Relaxed structures: I4/mcm Mo5Si3(100) on P-3m1 MgI2(0001)

3 cells of Mo5Si3(100) on 10 of MgI2(0001), with [01-1] along [5-4-10]; the film is strained by +5.0% and +0.7% in the plane and −1.6% along its normal. The learned potential PET-MAD placed the film on the substrate, for up to three pairs of terminations. DFT then relaxed up to 6 Å on each side of the interface, with the rest of the substrate held and the rest of the film rigid, and the same atoms of each slab alone.

The interface (60 I, 30 Mg, 90 Mo and 54 Si atoms), relaxed in r2SCAN+rVV10:
234
Lattice="-2.0777 10.7959 0 -12.466 -7.1972 0 0 0 48" pbc="T T F"
I -12.469 -2.403 7.211
I -8.314 -2.403 7.211
I -10.391 1.196 7.211
I -6.236 1.196 7.211
I -2.081 1.196 7.211
I -12.469 4.794 7.211
I -8.313 4.794 7.211
I -4.158 4.794 7.211
I -6.236 8.393 7.211
I -2.081 8.393 7.211
Mg -10.393 -3.604 8.865
Mg -12.471 -0.006 8.865
Mg -8.316 -0.006 8.865
Mg -4.16 -0.006 8.865
Mg -10.393 3.593 8.865
Mg -6.238 3.593 8.865
Mg -2.083 3.593 8.865
Mg -8.316 7.192 8.865
Mg -4.16 7.192 8.865
Mg -2.083 10.79 8.865
I -12.471 -4.803 10.525
I -10.393 -1.204 10.525
I -6.238 -1.204 10.525
I -12.471 2.395 10.525
I -8.316 2.395 10.525
I -4.16 2.395 10.525
I -10.393 5.993 10.525
I -6.238 5.993 10.525
I -2.083 5.993 10.525
I -4.16 9.592 10.525
I -10.388 -5.998 14.046
I -12.466 -2.399 14.046
I -8.311 -2.399 14.046
I -4.155 -2.399 14.046
I -10.388 1.2 14.046
I -6.233 1.199 14.046
I -2.078 1.2 14.046
I -8.311 4.798 14.046
I -4.155 4.798 14.046
I -2.078 8.397 14.046
Mg -10.388 -3.599 15.711
Mg -6.233 -3.599 15.711
Mg -12.466 0 15.711
Mg -8.311 0 15.711
Mg -4.155 0 15.711
Mg 0 0 15.711
Mg -10.388 3.599 15.711
Mg -6.233 3.599 15.711
Mg -2.078 3.599 15.711
Mg -4.155 7.197 15.711
I -12.466 -4.798 17.377
I -8.311 -4.798 17.377
I -10.388 -1.199 17.377
I -6.233 -1.199 17.377
I -2.078 -1.2 17.377
I -12.466 2.399 17.377
I -8.311 2.399 17.377
I -4.155 2.399 17.377
I -6.233 5.998 17.377
I -2.078 5.998 17.377
I -12.448 -2.351 20.793
I -8.268 -2.368 20.809
I -10.346 1.22 20.795
I -6.152 1.205 20.829
I -8.331 4.85 20.837
I -4.154 4.888 20.841
I -4.095 -2.336 20.854
I -2.062 1.202 20.941
I -12.447 4.804 20.88
I -2.032 8.407 20.905
Mg -10.378 -3.511 22.418
Mg -6.271 3.601 22.424
Mg -2.089 3.667 22.442
Mg -6.21 -3.468 22.479
Mg -8.232 0.047 22.505
Mg -12.331 0.058 22.532
Mg -10.385 3.551 22.508
Mg -4.118 -0.015 22.617
Mg -14.492 3.535 22.619
Mg -4.112 7.307 22.568
I -12.414 -4.739 24.082
I -10.277 -1.178 24.138
I -8.286 2.426 24.125
I -6.251 6.068 24.075
I -8.236 -4.756 24.185
I -6.192 -1.131 24.234
I -4.197 2.576 24.191
I -1.957 6.004 24.17
I -2.038 -1.164 24.322
I -12.4 2.407 24.268
Mo -12.158 -4.465 26.892
Mo -9.283 -3.558 26.894
Mo -4.536 3.853 26.856
Mo -1.726 4.922 26.864
Mo -9.446 5.165 26.905
Mo -6.551 6.036 26.896
Si -6.623 -3.238 27.456
Si -11.557 -2.071 27.468
Si -2.281 2.482 27.48
Si -7.202 3.654 27.458
Si -12.09 4.83 27.458
Si -3.964 6.304 27.474
Mo -8.776 -1.733 28.506
Mo -13.634 -0.542 28.491
Mo -0.238 0.909 28.507
Mo -5.093 2.138 28.488
Mo -9.943 3.315 28.51
Mo -6.017 7.88 28.504
Si -2.089 -1.004 28.937
Si -4.515 -0.397 28.899
Si -6.935 0.2 28.94
Si -9.363 0.791 28.908
Si -11.788 1.39 28.939
Si -14.208 1.989 28.901
Mo -10.739 -3.995 29.144
Mo -3.131 4.392 29.125
Mo -8.318 -4.601 29.169
Mo -13.16 -3.393 29.212
Mo -5.566 4.98 29.203
Mo -7.978 5.589 29.152
Mo -6.341 -2.237 29.804
Mo -11.185 -1.041 29.79
Mo -2.686 1.428 29.786
Mo -7.537 2.631 29.794
Mo -12.379 3.828 29.804
Mo -3.57 7.36 29.787
Si -12.387 -5.306 30.753
Si -9.098 -2.701 30.751
Si -4.752 3.078 30.753
Si -9.626 4.295 30.751
Si -1.507 5.711 30.753
Si -6.325 6.895 30.75
Mo -3.512 -1.395 31.203
Mo -8.363 -0.202 31.207
Mo -5.521 0.584 31.21
Mo -13.201 1.009 31.209
Mo -10.357 1.795 31.205
Mo -2.745 10.183 31.205
Mo -9.764 -5.078 31.733
Mo -11.726 -2.908 31.737
Mo -2.143 3.312 31.734
Mo -6.997 4.5 31.738
Mo -4.113 5.474 31.731
Mo -8.955 6.675 31.735
Si -2.853 0.889 32.248
Si -3.401 7.9 32.248
Si -6.171 -1.694 32.258
Si -11.02 -0.49 32.252
Si -7.701 2.082 32.254
Si -12.548 3.288 32.258
Mo -12.575 -5.86 33.134
Mo -8.916 -2.147 33.134
Mo -4.957 2.537 33.134
Mo -9.805 3.737 33.134
Mo -1.298 6.25 33.134
Mo -6.146 7.45 33.134
Si -8.322 -4.603 33.836
Si -13.17 -3.403 33.836
Mo -2.09 -1.003 33.848
Mo -4.512 -0.403 33.842
Mo -6.938 0.196 33.848
Mo -9.36 0.797 33.842
Mo -11.785 1.396 33.848
Mo -14.208 1.996 33.842
Si -5.552 4.994 33.836
Si -10.747 -4.003 33.853
Si -3.129 4.394 33.853
Si -7.977 5.594 33.853
Mo -6.492 -2.746 34.555
Mo -11.34 -1.546 34.555
Mo -2.532 1.938 34.557
Mo -7.38 3.137 34.557
Mo -12.228 4.337 34.557
Mo -3.722 6.851 34.555
Si -8.611 -1.097 35.436
Si -13.459 0.102 35.436
Si -0.415 0.29 35.436
Si -5.263 1.489 35.436
Si -10.111 2.689 35.436
Si -5.841 8.499 35.436
Mo -12.178 -4.474 35.958
Mo -9.311 -3.529 35.957
Mo -4.559 3.923 35.958
Mo -1.693 4.868 35.957
Mo -9.407 5.123 35.958
Mo -6.541 6.067 35.957
Mo -5.937 -0.789 36.495
Mo -3.086 -0.015 36.494
Mo -10.785 0.411 36.495
Mo -7.934 1.184 36.494
Mo -12.782 2.384 36.494
Mo -3.167 8.808 36.495
Si -6.666 -3.278 36.932
Si -11.514 -2.078 36.932
Si -2.359 2.477 36.933
Si -7.207 3.676 36.933
Si -12.055 4.876 36.933
Si -3.896 6.319 36.932
Mo -8.769 -1.629 37.902
Mo -13.617 -0.43 37.902
Mo -0.258 0.831 37.902
Mo -5.106 2.03 37.902
Mo -9.954 3.23 37.902
Mo -5.999 7.967 37.902
Mo -8.319 -4.597 38.527
Mo -10.743 -3.999 38.511
Mo -13.167 -3.398 38.527
Mo -3.125 4.398 38.511
Mo -5.549 4.999 38.527
Mo -7.973 5.598 38.511
Si -4.518 -0.4 38.743
Si -9.365 0.8 38.743
Si -14.213 1.999 38.743
Si -2.093 -1 38.772
Si -6.941 0.2 38.772
Si -11.789 1.399 38.772
Mo -6.37 -2.327 39.209
Mo -11.217 -1.128 39.209
Mo -2.646 1.529 39.21
Mo -7.493 2.729 39.21
Mo -12.341 3.928 39.21
Mo -3.599 7.269 39.209
Si -12.402 -5.37 40.216
Si -9.077 -2.628 40.217
Si -4.784 3.027 40.216
Si -9.632 4.227 40.216
Si -1.459 5.769 40.217
Si -6.307 6.968 40.217
Mo -9.726 -4.967 40.823
Mo -11.766 -3.026 40.825
Mo -2.108 3.429 40.823
Mo -6.955 4.629 40.823
Mo -4.148 5.371 40.825
Mo -8.996 6.57 40.825

The strained slab of I4/mcm Mo5Si3(100) alone (90 Mo and 54 Si atoms), relaxed in r2SCAN+rVV10:
144
Lattice="-2.0777 10.7959 0 -12.466 -7.1972 0 0 0 28" pbc="T T F"
Mo -12.162 -4.456 7.073
Mo -9.328 -3.527 7.074
Mo -4.544 3.941 7.073
Mo -1.71 4.87 7.074
Mo -9.392 5.141 7.073
Mo -6.558 6.069 7.074
Si -6.686 -3.22 7.579
Si -11.534 -2.021 7.579
Si -2.338 2.435 7.578
Si -7.186 3.634 7.578
Si -12.034 4.834 7.578
Si -3.916 6.376 7.579
Mo -8.774 -1.709 8.666
Mo -13.622 -0.509 8.666
Mo -0.25 0.924 8.666
Mo -5.098 2.123 8.666
Mo -9.945 3.323 8.666
Mo -6.004 7.887 8.666
Si -2.088 -0.992 9.099
Si -4.512 -0.393 9.063
Si -6.936 0.207 9.099
Si -9.36 0.807 9.063
Si -11.783 1.407 9.099
Si -14.207 2.007 9.063
Mo -8.321 -4.591 9.335
Mo -10.745 -3.991 9.28
Mo -13.169 -3.392 9.335
Mo -3.127 4.405 9.28
Mo -5.551 5.005 9.335
Mo -7.974 5.605 9.28
Mo -6.342 -2.236 9.951
Mo -11.19 -1.036 9.951
Mo -2.681 1.45 9.951
Mo -7.529 2.65 9.951
Mo -12.377 3.85 9.951
Mo -3.572 7.361 9.951
Si -12.38 -5.295 10.908
Si -9.109 -2.687 10.908
Si -4.762 3.101 10.908
Si -9.61 4.301 10.908
Si -1.491 5.71 10.908
Si -6.339 6.909 10.908
Mo -3.509 -1.387 11.363
Mo -8.357 -0.187 11.363
Mo -5.514 0.602 11.363
Mo -13.205 1.012 11.363
Mo -10.362 1.801 11.363
Mo -2.744 10.198 11.363
Mo -9.762 -5.072 11.888
Mo -11.727 -2.91 11.887
Mo -2.144 3.325 11.888
Mo -6.992 4.524 11.888
Mo -4.109 5.487 11.887
Mo -8.957 6.686 11.887
Si -6.17 -1.682 12.41
Si -11.018 -0.482 12.41
Si -2.852 0.897 12.41
Si -7.699 2.097 12.41
Si -12.547 3.296 12.41
Si -3.4 7.915 12.41
Mo -12.574 -5.848 13.29
Mo -8.915 -2.135 13.29
Mo -4.956 2.548 13.29
Mo -9.804 3.748 13.29
Mo -1.297 6.261 13.29
Mo -6.145 7.461 13.29
Si -8.321 -4.591 13.992
Si -10.746 -3.992 14.009
Si -13.169 -3.392 13.992
Mo -2.089 -0.992 14.004
Mo -4.511 -0.392 13.998
Mo -6.936 0.207 14.004
Mo -9.359 0.808 13.998
Mo -11.784 1.407 14.004
Mo -14.207 2.007 13.998
Si -3.128 4.405 14.009
Si -5.551 5.005 13.992
Si -7.976 5.605 14.009
Mo -6.491 -2.734 14.711
Mo -11.339 -1.535 14.711
Mo -2.531 1.949 14.713
Mo -7.379 3.149 14.713
Mo -12.227 4.348 14.713
Mo -3.721 6.862 14.711
Si -8.61 -1.086 15.592
Si -13.458 0.113 15.592
Si -0.414 0.301 15.592
Si -5.262 1.5 15.592
Si -10.11 2.7 15.592
Si -5.84 8.51 15.592
Mo -12.176 -4.463 16.113
Mo -9.31 -3.518 16.113
Mo -4.558 3.934 16.113
Mo -1.692 4.879 16.113
Mo -9.406 5.134 16.113
Mo -6.54 6.078 16.113
Mo -5.936 -0.778 16.651
Mo -3.085 -0.004 16.65
Mo -10.784 0.422 16.651
Mo -7.933 1.195 16.65
Mo -12.781 2.395 16.65
Mo -3.166 8.819 16.651
Si -6.665 -3.267 17.088
Si -11.513 -2.067 17.088
Si -2.358 2.488 17.089
Si -7.205 3.688 17.089
Si -12.053 4.887 17.089
Si -3.895 6.33 17.088
Mo -8.768 -1.618 18.058
Mo -13.616 -0.419 18.058
Mo -0.257 0.842 18.058
Mo -5.105 2.041 18.058
Mo -9.953 3.241 18.058
Mo -5.998 7.978 18.058
Mo -8.318 -4.586 18.683
Mo -10.742 -3.988 18.667
Mo -13.166 -3.387 18.683
Mo -3.124 4.409 18.667
Mo -5.548 5.01 18.683
Mo -7.971 5.609 18.667
Si -2.092 -0.989 18.928
Si -4.516 -0.389 18.899
Si -6.94 0.211 18.928
Si -9.364 0.811 18.899
Si -11.788 1.411 18.928
Si -14.212 2.01 18.899
Mo -6.369 -2.316 19.365
Mo -11.216 -1.117 19.365
Mo -2.644 1.54 19.366
Mo -7.492 2.74 19.366
Mo -12.34 3.939 19.366
Mo -3.598 7.28 19.365
Si -12.401 -5.359 20.372
Si -9.076 -2.617 20.373
Si -4.783 3.038 20.372
Si -9.631 4.238 20.372
Si -1.458 5.78 20.373
Si -6.306 6.979 20.373
Mo -9.725 -4.956 20.979
Mo -11.765 -3.015 20.98
Mo -2.107 3.441 20.979
Mo -6.954 4.64 20.979
Mo -4.147 5.382 20.98
Mo -8.995 6.581 20.98

The interface (60 I, 30 Mg, 90 Mo and 54 Si atoms), relaxed in r2SCAN+rVV10:
234
Lattice="-2.0777 10.7959 0 -12.466 -7.1972 0 0 0 46.08" pbc="T T F"
I -12.469 -2.403 6.674
I -8.314 -2.403 6.674
I -10.391 1.196 6.674
I -6.236 1.196 6.674
I -2.081 1.196 6.674
I -12.469 4.794 6.674
I -8.313 4.794 6.674
I -4.158 4.794 6.674
I -6.236 8.393 6.674
I -2.081 8.393 6.674
Mg -10.393 -3.604 8.328
Mg -12.471 -0.006 8.328
Mg -8.316 -0.006 8.328
Mg -4.16 -0.006 8.328
Mg -10.393 3.593 8.328
Mg -6.238 3.593 8.328
Mg -2.083 3.593 8.328
Mg -8.316 7.192 8.328
Mg -4.16 7.192 8.328
Mg -2.083 10.79 8.328
I -12.471 -4.803 9.989
I -10.393 -1.204 9.989
I -6.238 -1.204 9.989
I -12.471 2.395 9.989
I -8.316 2.395 9.989
I -4.16 2.395 9.989
I -10.393 5.993 9.989
I -6.238 5.993 9.989
I -2.083 5.993 9.989
I -4.16 9.592 9.989
I -10.388 -5.998 13.509
I -12.466 -2.399 13.509
I -8.311 -2.399 13.509
I -4.155 -2.399 13.509
I -10.388 1.2 13.509
I -6.233 1.199 13.509
I -2.078 1.2 13.509
I -8.311 4.798 13.509
I -4.155 4.798 13.509
I -2.078 8.397 13.509
Mg -10.388 -3.599 15.175
Mg -6.233 -3.599 15.175
Mg -12.466 0 15.175
Mg -8.311 0 15.175
Mg -4.155 0 15.175
Mg 0 0 15.175
Mg -10.388 3.599 15.175
Mg -6.233 3.599 15.175
Mg -2.078 3.599 15.175
Mg -4.155 7.197 15.175
I -12.466 -4.798 16.84
I -8.311 -4.798 16.84
I -10.388 -1.199 16.84
I -6.233 -1.199 16.84
I -2.078 -1.2 16.84
I -12.466 2.399 16.84
I -8.311 2.399 16.84
I -4.155 2.399 16.84
I -6.233 5.998 16.84
I -2.078 5.998 16.84
I -12.473 -2.34 20.186
I -8.308 -2.327 20.246
I -2.135 1.141 20.202
I -12.424 4.814 20.229
I -6.303 1.192 20.343
I -2.082 8.328 20.287
I -6.25 8.36 20.291
I -10.456 1.254 20.355
I -8.318 4.815 20.412
I -4.175 4.763 20.351
Mg -10.428 -3.515 21.833
Mg -2.032 3.563 21.844
Mg -2.107 10.773 21.838
Mg -4.161 -0.084 21.941
Mg -6.26 -3.502 21.972
Mg -12.486 -0.013 22.004
Mg -8.372 -0.025 21.998
Mg -6.245 3.551 22.032
Mg -10.49 3.652 22.019
Mg -4.122 7.198 21.988
I -12.462 -4.819 23.378
I -8.347 -4.579 23.595
I -10.438 -1.155 23.65
I -4.155 2.228 23.595
I -8.427 2.385 23.649
I -6.17 6.01 23.637
I -4.125 9.533 23.626
I -6.242 -1.18 23.734
I -12.601 2.511 23.701
I -1.97 5.845 23.694
Mo -8.344 -3.594 26.482
Mo -13.197 -2.256 26.457
Mo -4.186 1.241 26.483
Mo -9.026 2.346 26.467
Mo -13.873 3.499 26.457
Mo -5.581 6.093 26.463
Si -10.107 -5.407 26.727
Si -2.421 3.052 26.734
Si -12.499 -4.775 26.771
Si -4.876 3.666 26.771
Si -7.304 4.22 26.766
Si -9.729 4.776 26.768
Mo -6.263 -1.18 26.913
Mo -3.829 -1.756 27.049
Mo -8.702 -0.604 27.049
Mo -11.105 0.014 27.006
Mo -3.503 8.43 27
Mo -13.534 0.627 27.073
Mo -10.7 -2.936 27.589
Mo -1.83 0.581 27.587
Mo -6.703 1.773 27.604
Mo -11.537 2.955 27.608
Mo -3.068 5.487 27.607
Mo -7.903 6.666 27.604
Si -7.857 -2.464 28.564
Si -12.731 -1.279 28.591
Si -4.672 0.107 28.563
Si -9.473 1.305 28.591
Si -5.128 7.134 28.589
Si -1.882 9.724 28.591
Mo -11.483 -5.809 28.975
Mo -8.668 -4.922 28.952
Mo -3.862 2.565 28.954
Mo -1.044 3.455 28.978
Mo -8.709 3.779 28.983
Mo -5.897 4.664 28.982
Mo -5.279 -2.253 29.491
Mo -2.402 -1.303 29.497
Mo -10.127 -1.052 29.497
Mo -7.25 -0.104 29.49
Mo -12.096 1.092 29.503
Mo -2.51 7.35 29.501
Si -10.842 -3.481 30.02
Si -1.686 1.126 30.019
Si -6.526 2.328 30.027
Si -11.377 3.531 30.024
Si -3.228 4.91 30.024
Si -8.08 6.113 30.027
Mo -8.104 -3.05 30.935
Mo -4.425 0.693 30.934
Mo -12.956 -1.846 30.951
Mo -9.27 1.89 30.953
Mo -14.117 3.088 30.951
Mo -5.336 6.55 30.953
Mo -10.074 -5.376 31.619
Mo -12.496 -4.776 31.613
Si -3.84 -1.778 31.608
Si -6.266 -1.179 31.624
Si -8.688 -0.579 31.608
Si -11.114 0.021 31.624
Si -13.536 0.621 31.608
Mo -2.456 3.02 31.619
Mo -4.878 3.621 31.613
Mo -7.304 4.22 31.619
Mo -9.726 4.82 31.613
Si -3.496 8.418 31.624
Mo -10.517 -2.435 32.329
Mo -2.011 0.079 32.327
Mo -6.859 1.278 32.327
Mo -11.707 2.478 32.327
Mo -2.899 5.962 32.329
Mo -7.747 7.161 32.329
Si -11.748 -6.67 33.207
Si -8.4 -4.083 33.207
Si -13.248 -2.884 33.207
Si -4.13 1.727 33.207
Si -8.978 2.926 33.207
Si -5.63 5.513 33.207
Mo -7.695 -1.631 33.75
Mo -12.543 -0.432 33.75
Mo -4.924 7.965 33.75
Mo -4.833 -0.724 33.75
Mo -9.681 0.476 33.75
Mo -2.063 8.873 33.75
Mo -11.062 -4.321 34.221
Mo -1.464 1.967 34.221
Mo -6.311 3.166 34.221
Mo -3.444 4.076 34.221
Mo -11.159 4.366 34.221
Mo -8.292 5.276 34.221
Si -5.495 -3.074 34.739
Si -10.343 -1.874 34.739
Si -2.187 -0.479 34.737
Si -7.035 0.72 34.737
Si -11.883 1.92 34.737
Si -2.725 6.522 34.739
Mo -4.311 1.118 35.65
Mo -9.159 2.318 35.65
Mo -14.007 3.517 35.65
Mo -8.214 -3.473 35.653
Mo -13.062 -2.273 35.653
Mo -5.443 6.124 35.653
Si -10.076 -5.376 36.316
Si -12.5 -4.776 36.309
Si -2.458 3.021 36.316
Si -4.882 3.621 36.309
Si -7.306 4.221 36.316
Si -9.73 4.821 36.309
Mo -3.84 -1.777 36.367
Mo -6.263 -1.176 36.358
Mo -8.687 -0.578 36.367
Mo -11.111 0.023 36.358
Mo -13.535 0.622 36.367
Mo -3.493 8.42 36.358
Mo -10.642 -2.891 37.028
Mo -1.884 0.539 37.026
Mo -6.732 1.738 37.026
Mo -11.58 2.938 37.026
Mo -3.023 5.506 37.028
Mo -7.871 6.706 37.028
Si -7.875 -2.508 38.068
Si -12.723 -1.308 38.068
Si -4.642 0.153 38.062
Si -9.49 1.352 38.062
Si -14.338 2.552 38.062
Si -5.105 7.089 38.068
Mo -11.473 -5.773 38.383
Mo -8.678 -4.978 38.384
Mo -3.855 2.623 38.383
Mo -1.06 3.419 38.384
Mo -8.703 3.823 38.383
Mo -5.908 4.619 38.384
Mo -5.249 -2.312 38.752
Mo -2.419 -1.236 38.756
Mo -10.097 -1.112 38.752
Mo -7.267 -0.036 38.756
Mo -12.115 1.163 38.756
Mo -2.479 7.285 38.752
Si -11.005 -3.463 39.444
Si -1.551 1.122 39.447
Si -6.399 2.321 39.447
Si -11.247 3.521 39.447
Si -3.386 4.934 39.444
Si -8.234 6.133 39.444

The strained slab of I4/mcm Mo5Si3(100) alone (90 Mo and 54 Si atoms), relaxed in r2SCAN+rVV10:
144
Lattice="-2.0777 10.7959 0 -12.466 -7.1972 0 0 0 26.88" pbc="T T F"
Mo -8.319 -3.509 7.007
Mo -13.167 -2.31 7.006
Mo -4.216 1.153 7.008
Mo -9.064 2.352 7.007
Mo -13.912 3.552 7.007
Mo -5.549 6.087 7.007
Si -10.078 -5.375 7.138
Si -2.46 3.021 7.138
Si -7.308 4.221 7.138
Si -12.503 -4.777 7.16
Si -4.885 3.62 7.16
Si -9.732 4.819 7.16
Mo -3.846 -1.779 7.548
Mo -6.269 -1.179 7.507
Mo -8.694 -0.579 7.548
Mo -11.117 0.02 7.507
Mo -13.542 0.621 7.548
Mo -3.499 8.416 7.507
Mo -10.684 -2.929 8.073
Mo -1.855 0.573 8.075
Mo -6.704 1.773 8.075
Mo -11.551 2.972 8.075
Mo -3.065 5.467 8.073
Mo -7.913 6.667 8.073
Si -7.887 -2.439 9.096
Si -12.735 -1.239 9.096
Si -4.652 0.083 9.096
Si -9.5 1.283 9.095
Si -5.116 7.158 9.096
Si -1.882 9.68 9.095
Mo -11.489 -5.83 9.412
Mo -8.666 -4.921 9.412
Mo -3.871 2.566 9.412
Mo -1.048 3.476 9.412
Mo -8.719 3.766 9.412
Mo -5.895 4.675 9.412
Mo -5.29 -2.279 10.005
Mo -2.399 -1.274 10.004
Mo -10.138 -1.079 10.005
Mo -7.247 -0.074 10.004
Mo -12.095 1.125 10.004
Mo -2.52 7.318 10.005
Si -10.855 -3.494 10.509
Si -1.681 1.141 10.509
Si -6.529 2.34 10.509
Si -11.377 3.54 10.509
Si -3.237 4.903 10.509
Si -8.084 6.102 10.509
Mo -8.114 -3.06 11.434
Mo -12.962 -1.861 11.435
Mo -4.424 0.705 11.434
Mo -9.271 1.904 11.434
Mo -14.119 3.104 11.434
Mo -5.344 6.536 11.435
Mo -10.079 -5.376 12.107
Mo -12.501 -4.776 12.101
Si -3.845 -1.778 12.095
Si -6.27 -1.178 12.112
Si -8.693 -0.578 12.095
Si -11.118 0.022 12.112
Si -13.54 0.621 12.095
Mo -2.46 3.021 12.107
Mo -4.883 3.621 12.101
Mo -7.308 4.221 12.107
Mo -9.73 4.821 12.101
Si -3.5 8.418 12.112
Mo -10.521 -2.435 12.816
Mo -2.015 0.079 12.814
Mo -6.863 1.279 12.814
Mo -11.711 2.478 12.814
Mo -2.903 5.962 12.816
Mo -7.751 7.162 12.816
Si -11.752 -6.67 13.695
Si -8.404 -4.083 13.695
Si -13.252 -2.883 13.695
Si -4.134 1.727 13.695
Si -8.982 2.927 13.695
Si -5.634 5.514 13.695
Mo -7.699 -1.631 14.237
Mo -4.837 -0.723 14.238
Mo -12.547 -0.431 14.237
Mo -9.685 0.477 14.238
Mo -4.929 7.966 14.237
Mo -2.067 8.873 14.238
Mo -11.067 -4.32 14.709
Mo -1.468 1.967 14.709
Mo -6.316 3.167 14.709
Mo -3.449 4.077 14.709
Mo -11.164 4.366 14.709
Mo -8.296 5.276 14.709
Si -5.499 -3.073 15.226
Si -10.347 -1.874 15.226
Si -2.191 -0.479 15.225
Si -7.039 0.721 15.225
Si -11.887 1.92 15.225
Si -2.729 6.523 15.226
Mo -8.218 -3.472 16.14
Mo -13.066 -2.273 16.14
Mo -4.316 1.119 16.137
Mo -9.164 2.318 16.137
Mo -14.011 3.518 16.137
Mo -5.448 6.124 16.14
Si -10.08 -5.375 16.804
Si -12.505 -4.775 16.796
Mo -6.268 -1.176 16.846
Mo -11.115 0.024 16.846
Si -2.462 3.022 16.804
Si -4.886 3.622 16.796
Si -7.31 4.221 16.804
Si -9.734 4.821 16.796
Mo -3.497 8.421 16.846
Mo -3.844 -1.777 16.855
Mo -8.691 -0.577 16.855
Mo -13.539 0.623 16.855
Mo -10.646 -2.89 17.515
Mo -1.888 0.539 17.514
Mo -6.736 1.739 17.514
Mo -11.584 2.938 17.514
Mo -3.028 5.507 17.515
Mo -7.875 6.706 17.515
Si -7.88 -2.507 18.556
Si -12.728 -1.308 18.556
Si -4.646 0.153 18.55
Si -9.494 1.353 18.55
Si -5.11 7.089 18.556
Si -1.876 9.75 18.55
Mo -11.478 -5.773 18.871
Mo -8.682 -4.977 18.872
Mo -3.86 2.624 18.871
Mo -1.064 3.42 18.872
Mo -8.707 3.824 18.871
Mo -5.912 4.619 18.872
Mo -5.253 -2.311 19.24
Mo -2.423 -1.235 19.244
Mo -10.101 -1.112 19.24
Mo -7.271 -0.036 19.244
Mo -12.119 1.164 19.244
Mo -2.483 7.285 19.24
Si -11.009 -3.463 19.932
Si -1.556 1.122 19.934
Si -6.403 2.322 19.934
Si -11.251 3.521 19.934
Si -3.391 4.934 19.932
Si -8.239 6.134 19.932
